Relaxed surfaces of ScMg11Zn4S16 (I4/mmm)

Miller indices refer to the conventional cell with roughly a = 10.3 Å, c = 10.3 Å. A slab's termination, or an adsorbate's site, needn't be the most stable one. Unless it was free, the lattice is the bulk crystal's, which may come from another functional.

A (001) slab (22 Mg, 32 S, 2 Sc and 8 Zn atoms), relaxed in PBEsol with the first 32 atoms held:
64
Lattice="10.325 0 0 0 10.325 0 0 0 22.6451" pbc="T T F"
Mg 0 0 10.044
S 2.578 0 10.044
Mg 5.162 0 10.044
S 7.747 0 10.044
S 0 2.578 10.044
Zn 2.558 2.558 10.044
S 5.162 2.599 10.044
Zn 7.767 2.558 10.044
Mg 0 5.162 10.044
S 2.599 5.162 10.044
Sc 5.162 5.162 10.044
S 7.726 5.162 10.044
S 0 7.747 10.044
S 5.162 7.726 10.044
Zn 2.558 7.767 10.044
Zn 7.767 7.767 10.044
S 0 0 12.639
Mg 2.598 0 12.606
S 5.162 0 12.62
Mg 7.727 0 12.606
Mg 0 2.598 12.606
S 2.581 2.581 12.62
Mg 5.162 2.565 12.634
S 7.744 2.581 12.62
S 0 5.162 12.62
Mg 2.565 5.162 12.634
S 5.162 5.162 12.601
Mg 7.76 5.162 12.634
Mg 0 7.727 12.606
S 2.581 7.744 12.62
S 7.744 7.744 12.62
Mg 5.162 7.76 12.634
S 0 0 7.366
S 5.162 0 7.388
S 2.589 2.589 7.418
S 7.736 2.589 7.418
S 0 5.162 7.388
S 5.162 5.162 7.42
S 2.589 7.736 7.418
S 7.736 7.736 7.418
Mg 2.572 0 7.569
Mg 7.753 0 7.569
Mg 0 2.572 7.569
Mg 5.162 2.554 7.563
Mg 2.554 5.162 7.563
Mg 7.77 5.162 7.563
Mg 0 7.753 7.569
Mg 5.162 7.77 7.563
Zn 2.615 2.615 15.043
Zn 7.71 2.615 15.043
Zn 2.615 7.71 15.043
Zn 7.71 7.71 15.043
Sc 0 0 15.11
Mg 5.162 0 15.136
Mg 0 5.162 15.136
S 2.551 0 15.249
S 7.774 0 15.249
S 0 2.551 15.249
S 5.162 2.577 15.25
S 2.577 5.162 15.25
Mg 5.162 5.162 15.162
S 7.748 5.162 15.25
S 5.162 7.748 15.25
S 0 7.774 15.249

A (100) slab (22 Mg, 32 S, 2 Sc and 8 Zn atoms), relaxed in PBEsol with the first 32 atoms held:
64
Lattice="10.3013 0 0 0 10.325 0 0 0 22.6666" pbc="T T F"
Sc 0 0 10.054
S 2.556 0 10.054
Mg 5.151 0 10.054
S 7.745 0 10.054
S 0 2.564 10.054
Mg 2.589 2.598 10.054
S 5.151 2.578 10.054
Mg 7.712 2.598 10.054
Mg 0 5.162 10.054
S 2.575 5.162 10.054
Mg 5.151 5.162 10.054
S 7.726 5.162 10.054
Mg 2.589 7.727 10.054
S 5.151 7.747 10.054
Mg 7.712 7.727 10.054
S 0 7.761 10.054
S 0 0 12.618
S 5.151 0 12.632
S 2.575 2.581 12.635
Zn 5.151 2.558 12.612
S 7.726 2.581 12.635
S 0 5.162 12.638
Mg 2.561 5.162 12.619
Mg 7.74 5.162 12.619
S 2.575 7.744 12.635
S 7.726 7.744 12.635
Zn 5.151 7.767 12.612
Mg 2.589 0 12.652
Mg 7.712 0 12.652
Zn 0 2.604 12.658
S 5.151 5.162 12.653
Zn 0 7.721 12.658
S 2.522 2.574 7.442
S 7.779 2.574 7.442
S 5.151 5.162 7.436
S 2.522 7.751 7.442
S 7.779 7.751 7.442
S 0 0 7.498
Mg 2.598 0 7.511
S 5.151 0 7.458
Mg 7.704 0 7.511
S 0 5.162 7.453
Mg 2.58 5.162 7.52
Mg 7.721 5.162 7.52
Zn 0 2.634 7.617
Zn 5.151 2.595 7.623
Zn 0 7.691 7.617
Zn 5.151 7.73 7.623
Mg 0 0 15.111
Mg 5.151 0 15.101
Mg 2.561 2.56 15.099
Mg 7.741 2.56 15.099
Mg 0 5.162 15.103
Sc 5.151 5.162 15.093
Mg 2.561 7.765 15.099
Mg 7.741 7.765 15.099
S 2.585 0 15.32
S 7.716 0 15.32
S 0 2.595 15.317
S 2.604 5.162 15.323
S 7.697 5.162 15.323
S 0 7.73 15.317
S 5.151 2.617 15.353
S 5.151 7.708 15.353

A (310) slab (44 Mg, 64 S, 4 Sc and 16 Zn atoms), relaxed in PBEsol with the first 40 atoms held:
128
Lattice="10.3013 0 0 -5.1507 16.3252 0 0 0 27.9811" pbc="T T F"
Mg 2.589 2.444 12.337
Mg 7.712 2.444 12.337
S 0 10.628 12.347
S 5.151 2.45 12.356
S 0 2.454 12.369
Mg -2.589 10.596 12.358
Mg 2.589 10.596 12.358
S 5.151 10.614 12.352
S 2.575 0 13.169
Zn 5.151 0.029 13.184
S 7.726 0 13.169
S -2.575 8.163 13.169
Mg 0 8.163 13.169
S 2.575 8.163 13.169
Mg 5.151 8.163 13.169
Zn 5.151 16.296 13.155
S 0 5.697 13.991
Mg 2.589 5.73 13.98
S 5.151 5.711 13.986
Mg 7.712 5.73 13.98
Mg -2.589 13.882 14.001
S 0 13.871 13.969
Mg 2.589 13.882 14.001
S 5.151 13.875 13.982
Sc 0 3.265 14.802
S 2.556 3.265 14.802
Mg 5.151 3.265 14.802
S 7.745 3.265 14.802
S -2.575 11.428 14.802
Zn 0 11.413 14.831
S 2.575 11.428 14.802
Zn 5.151 11.442 14.773
S 0 0.833 15.612
Mg 2.589 0.801 15.623
S 5.151 0.819 15.617
Mg 7.712 0.801 15.623
Mg -2.561 8.974 15.602
S 0 8.98 15.621
Mg 2.561 8.974 15.602
S 5.151 8.984 15.634
S 0 8.708 7.295
S 5.151 8.724 7.273
Mg -2.547 8.688 7.633
Mg 2.547 8.688 7.633
Zn 5.151 16.015 7.722
S -2.211 14.628 8.141
S 2.211 14.628 8.141
S 2.617 6.336 8.215
S 7.684 6.336 8.215
Mg 0 6.471 8.415
Zn 0 14.429 8.439
Sc 5.151 6.481 8.469
S 5.151 4.017 9.006
S 5.151 12.293 8.994
S 0 4.054 9.054
Mg -2.613 12.437 9.119
Mg 2.613 12.437 9.119
S 0 11.986 9.18
Mg 2.559 4.035 9.276
Mg 7.742 4.035 9.276
Zn 5.151 10.029 9.332
Zn 0 9.659 9.541
S -2.694 9.805 9.786
S 2.694 9.805 9.786
Mg 0 1.565 9.861
S 2.604 1.668 9.872
S 7.698 1.668 9.872
Mg 5.151 1.634 10.021
Mg -2.602 15.517 10.462
Mg 2.602 15.517 10.462
Mg 2.564 7.352 10.714
Mg 7.738 7.352 10.714
S 0 7.478 10.703
S 5.151 7.246 10.759
S 0 15.52 10.845
S 5.151 15.549 10.856
Mg 5.151 13.035 11.428
Zn 0 4.793 11.457
Zn 5.151 4.85 11.482
Sc 0 13.024 11.516
S 2.554 4.937 11.587
S 7.747 4.937 11.587
S -2.555 13.054 11.569
S 2.555 13.054 11.569
S 2.538 6.493 16.396
S 7.763 6.493 16.396
Zn 5.151 6.556 16.366
Zn 0 6.678 16.417
S -2.576 14.683 16.422
S 2.576 14.683 16.422
Mg 0 14.711 16.512
Mg 5.151 14.717 16.489
S 5.151 4.122 17.238
S 0 12.187 17.2
S 5.151 12.172 17.186
Mg -2.583 12.305 17.24
Mg 2.583 12.305 17.24
S 0 3.792 17.417
Mg 2.593 4.03 17.461
Mg 7.709 4.03 17.461
Zn 5.151 1.697 17.814
Zn 0 1.488 17.926
S 2.824 1.595 18.132
S 7.477 1.595 18.132
S -2.582 9.759 18.178
Mg 0 9.84 18.186
S 2.582 9.759 18.178
Sc 5.151 9.77 18.165
Mg 2.556 7.197 18.748
Mg 7.746 7.197 18.748
Mg -2.573 15.553 18.792
Mg 2.573 15.553 18.792
S 0 7.44 18.939
S 5.151 7.387 18.867
S 5.151 15.772 18.895
S 0 15.254 19.075
Mg 0 5.097 19.512
Mg 5.151 5.052 19.501
Zn 0 13.034 19.5
Zn 5.151 12.747 19.563
S -2.876 13.241 19.725
S 2.876 13.241 19.725
S 2.582 4.995 19.833
S 7.719 4.995 19.833
Mg -2.569 10.967 20.343
Mg 2.569 10.967 20.343
S 5.151 10.583 20.594
S 0 10.993 20.57

A (301) slab (44 Mg, 64 S, 4 Sc and 16 Zn atoms), relaxed in PBEsol with the first 56 atoms held:
128
Lattice="10.325 0 0 -5.1625 16.2916 0 0 0 29.6102" pbc="T T F"
Zn 2.604 2.447 12.329
Zn 7.721 2.447 12.329
S 5.162 2.453 12.348
S 0 10.618 12.345
S 0 2.459 12.367
Mg -2.598 10.586 12.355
Mg 2.598 10.586 12.355
S 5.162 10.6 12.351
S 2.581 0.011 13.167
Mg 5.162 0.03 13.178
S 7.744 0.011 13.167
S -2.578 8.157 13.167
Mg 0 8.157 13.167
S 2.578 8.157 13.167
Mg 5.162 8.157 13.167
Mg 5.162 16.284 13.156
S 0 5.696 13.989
Mg 2.598 5.728 13.979
S 5.162 5.714 13.983
Mg 7.727 5.728 13.979
Zn -2.604 13.867 14.005
S 0 13.855 13.967
Zn 2.604 13.867 14.005
S 5.162 13.861 13.986
Sc 0 3.272 14.799
S 2.564 3.272 14.799
Mg 5.162 3.272 14.799
S 7.761 3.272 14.799
S -2.581 11.418 14.799
Mg 0 11.409 14.819
S 2.581 11.418 14.799
Mg 5.162 11.426 14.779
S 0 0.847 15.609
Mg 2.598 0.816 15.62
S 5.162 0.829 15.615
Mg 7.727 0.816 15.62
Zn -2.558 8.968 15.593
S 0 8.974 15.612
Zn 2.558 8.968 15.593
S 5.162 8.98 15.632
S 2.581 6.532 16.431
Mg 5.162 6.514 16.42
S 7.744 6.532 16.431
Mg 0 6.551 16.443
S -2.584 14.678 16.431
Mg 0 14.678 16.431
S 2.584 14.678 16.431
Mg 5.162 14.678 16.431
S 0 4.084 17.231
Mg -2.565 12.249 17.243
S 0 12.236 17.247
Mg 2.565 12.249 17.243
Zn 2.604 4.097 17.269
S 5.162 4.091 17.25
Zn 7.721 4.097 17.269
S 5.162 12.217 17.253
S 0 8.75 7.45
S 5.162 8.777 7.473
Mg -2.549 8.56 7.769
Mg 2.549 8.56 7.769
S 2.65 6.15 7.897
S 7.675 6.15 7.897
Mg 0 6.396 8.341
Sc 5.162 6.395 8.353
S 0 3.964 9.006
S 5.162 3.956 9.018
Mg 2.564 3.993 9.224
Mg 7.761 3.993 9.224
S 2.589 1.529 9.757
S 7.736 1.529 9.757
Mg 0 9.498 9.851
Mg 5.162 9.532 9.889
S -2.582 9.701 9.908
S 2.582 9.701 9.908
Mg 0 1.613 10
Mg 5.162 1.618 10.012
S 0 15.421 10.628
S 5.162 15.429 10.626
S 0 7.212 10.748
S 5.162 7.197 10.707
Mg -2.606 15.531 10.83
Mg 2.606 15.531 10.83
Zn 2.546 7.351 10.858
Zn 7.779 7.351 10.858
S -2.545 13.04 11.449
S 2.545 13.04 11.449
Mg 0 4.809 11.478
Mg 5.162 4.804 11.537
S 2.581 4.885 11.54
S 7.744 4.885 11.54
Sc 0 13.134 11.664
Mg 5.162 13.134 11.667
S -2.602 9.793 17.946
S 2.602 9.793 17.946
Mg 0 1.561 18.018
Mg 5.162 1.566 17.999
S 2.575 1.623 18.07
S 7.75 1.623 18.07
Mg 0 9.867 18.135
Sc 5.162 9.853 18.139
Zn -2.57 15.492 18.713
Zn 2.57 15.492 18.713
S 5.162 7.435 18.803
S 0 7.452 18.8
Mg 2.562 7.369 18.922
Mg 7.763 7.369 18.922
S 0 15.514 18.917
S 5.162 15.507 18.896
Mg 0 13.091 19.637
Mg 5.162 13.103 19.639
S 2.572 4.919 19.658
S 7.753 4.919 19.658
S -2.59 13.092 19.715
S 2.59 13.092 19.715
Mg 5.162 5.118 19.778
Mg 0 5.173 19.813
Zn -2.529 10.697 20.273
Zn 2.529 10.697 20.273
S 0 10.712 20.535
S 5.162 10.692 20.504
Mg 0 8.25 21.261
Mg 5.162 8.217 21.278
S -2.591 8.439 21.303
S 2.591 8.439 21.303
Zn 2.575 6.085 21.762
Zn 7.75 6.085 21.762
S 0 5.932 22.148
S 5.162 5.894 22.117
